Relaxed structures: SnSe on GeBi2Te4

In the stack, the two sheets are strained by up to about 3% to share a cell.

The stack (Bi30Ge15Se26Sn26Te60), relaxed in r2SCAN+rVV10:
157
Lattice="15.4944 0 0 -0.8246 15.6892 0 0 0 31.2724" pbc="T T F"
Te 15.47 -0.001 7.002
Te 11.283 1.046 6.999
Te 7.099 2.093 7
Te 2.91 3.137 7
Te 14.219 4.182 6.999
Te 10.034 5.23 7
Te 5.844 6.275 7.001
Te 1.656 7.319 6.999
Te 12.966 8.367 7.001
Te 8.776 9.413 7.002
Te 4.588 10.458 7
Te 0.404 11.504 7.002
Te 11.71 12.55 7.002
Te 7.522 13.597 7
Te 3.339 14.642 7.002
Bi 2.369 0.697 8.739
Bi 13.672 1.74 8.739
Bi 9.487 2.785 8.74
Bi 5.3 3.835 8.742
Bi 1.113 4.882 8.739
Bi 12.421 5.927 8.738
Bi 8.237 6.973 8.74
Bi 4.05 8.017 8.74
Bi -0.139 9.066 8.74
Bi 11.172 10.114 8.743
Bi 6.985 11.156 8.742
Bi 2.799 12.201 8.74
Bi 14.105 13.247 8.744
Bi 9.916 14.291 8.744
Bi 5.733 15.339 8.741
Te 8.929 0.352 10.845
Te 4.744 1.4 10.849
Te 0.556 2.441 10.849
Te 11.866 3.487 10.849
Te 7.682 4.534 10.849
Te 3.49 5.576 10.849
Te 10.615 7.664 10.846
Te 6.422 8.715 10.845
Te 2.238 9.76 10.848
Te 13.545 10.803 10.844
Te 9.356 11.855 10.843
Te 5.17 12.901 10.844
Te 0.983 13.948 10.847
Te 12.291 14.995 10.845
Te 14.801 6.621 10.851
Ge 11.3 1.049 12.498
Ge 7.121 2.094 12.496
Ge 2.937 3.133 12.487
Ge 14.233 4.176 12.494
Ge 10.057 5.238 12.489
Ge 5.868 6.288 12.495
Ge 1.669 7.329 12.496
Ge 12.996 8.372 12.499
Ge 8.798 9.41 12.523
Ge 4.604 10.457 12.505
Ge 0.438 11.518 12.506
Ge 11.733 12.554 12.517
Ge 7.544 13.586 12.507
Ge 3.373 14.629 12.516
Ge -0.824 15.681 12.499
Te 11.177 10.113 14.148
Te 2.806 12.207 14.145
Te 9.921 14.287 14.15
Te 2.381 0.689 14.162
Te 13.675 1.74 14.156
Te 9.499 2.788 14.17
Te 5.312 3.832 14.166
Te 1.124 4.886 14.16
Te 12.438 5.923 14.168
Te 8.245 6.974 14.155
Te 4.067 8.024 14.159
Te -0.12 9.064 14.151
Te 6.999 11.152 14.152
Te 14.114 13.245 14.153
Te 5.737 15.343 14.158
Bi 0.569 2.458 16.23
Bi 12.293 14.988 16.239
Bi 8.937 0.349 16.267
Bi 4.755 1.397 16.265
Bi 11.872 3.493 16.259
Bi 7.683 4.537 16.261
Bi 3.498 5.592 16.259
Bi 14.811 6.635 16.256
Bi 10.618 7.67 16.259
Bi 6.422 8.716 16.279
Bi 2.249 9.771 16.273
Bi 13.56 10.794 16.259
Bi 9.355 11.84 16.264
Bi 5.179 12.905 16.278
Bi 1.002 13.939 16.264
Te 11.331 1.033 18.012
Te 7.155 2.096 18.017
Te 2.943 3.149 18.007
Te 14.282 4.192 18.005
Te 10.08 5.244 18.012
Te 5.888 6.282 18.029
Te 1.716 7.343 18.021
Te 13.004 8.371 18.017
Te 8.833 9.41 18.026
Te 4.635 10.466 18.032
Te 0.444 11.496 18.028
Te 11.771 12.536 17.998
Te 7.56 13.586 18.025
Te 3.391 14.632 18.03
Te -0.805 15.687 17.983
Sn 7.327 4.858 21.341
Sn 10.764 7.277 21.323
Sn 4.732 8.474 21.327
Sn 14.207 9.703 21.334
Sn 8.186 10.903 21.327
Sn 2.168 12.111 21.334
Sn 5.616 14.525 21.325
Sn 0.414 0.063 21.442
Sn 9.878 1.25 21.354
Sn 3.878 2.448 21.407
Sn 13.312 3.657 21.391
Sn 1.275 6.054 21.376
Sn 11.623 13.342 21.396
Se 14.438 12.977 21.547
Se 12.698 0.891 21.582
Se 6.678 2.107 21.637
Se 0.639 3.292 21.556
Se 10.126 4.518 21.626
Se 4.087 5.714 21.561
Se 13.571 6.929 21.575
Se 7.538 8.143 21.568
Se 1.523 9.35 21.557
Se 10.993 10.565 21.553
Se 4.977 11.775 21.585
Se 8.428 14.186 21.604
Se 2.4 15.38 21.592
Se 9.68 1.51 24.045
Se 7.095 5.137 24.016
Se 10.551 7.548 24.004
Se 4.528 8.759 24.012
Se 14.001 9.961 24.022
Se 7.98 11.167 24.019
Se 1.953 12.375 24.018
Se 5.4 14.791 24.012
Se 0.207 0.3 24.138
Se 3.649 2.717 24.083
Se 13.128 3.921 24.081
Se 1.08 6.341 24.06
Se 11.432 13.573 24.094
Sn 4.295 5.473 24.248
Sn 7.752 7.886 24.25
Sn 1.723 9.09 24.245
Sn 11.197 10.301 24.236
Sn 14.644 12.715 24.233
Sn 12.893 0.645 24.272
Sn 6.879 1.838 24.307
Sn 0.843 3.057 24.252
Sn 10.322 4.256 24.3
Sn 13.763 6.678 24.26
Sn 5.18 11.503 24.264
Sn 8.63 13.915 24.283
Sn 2.601 15.121 24.269
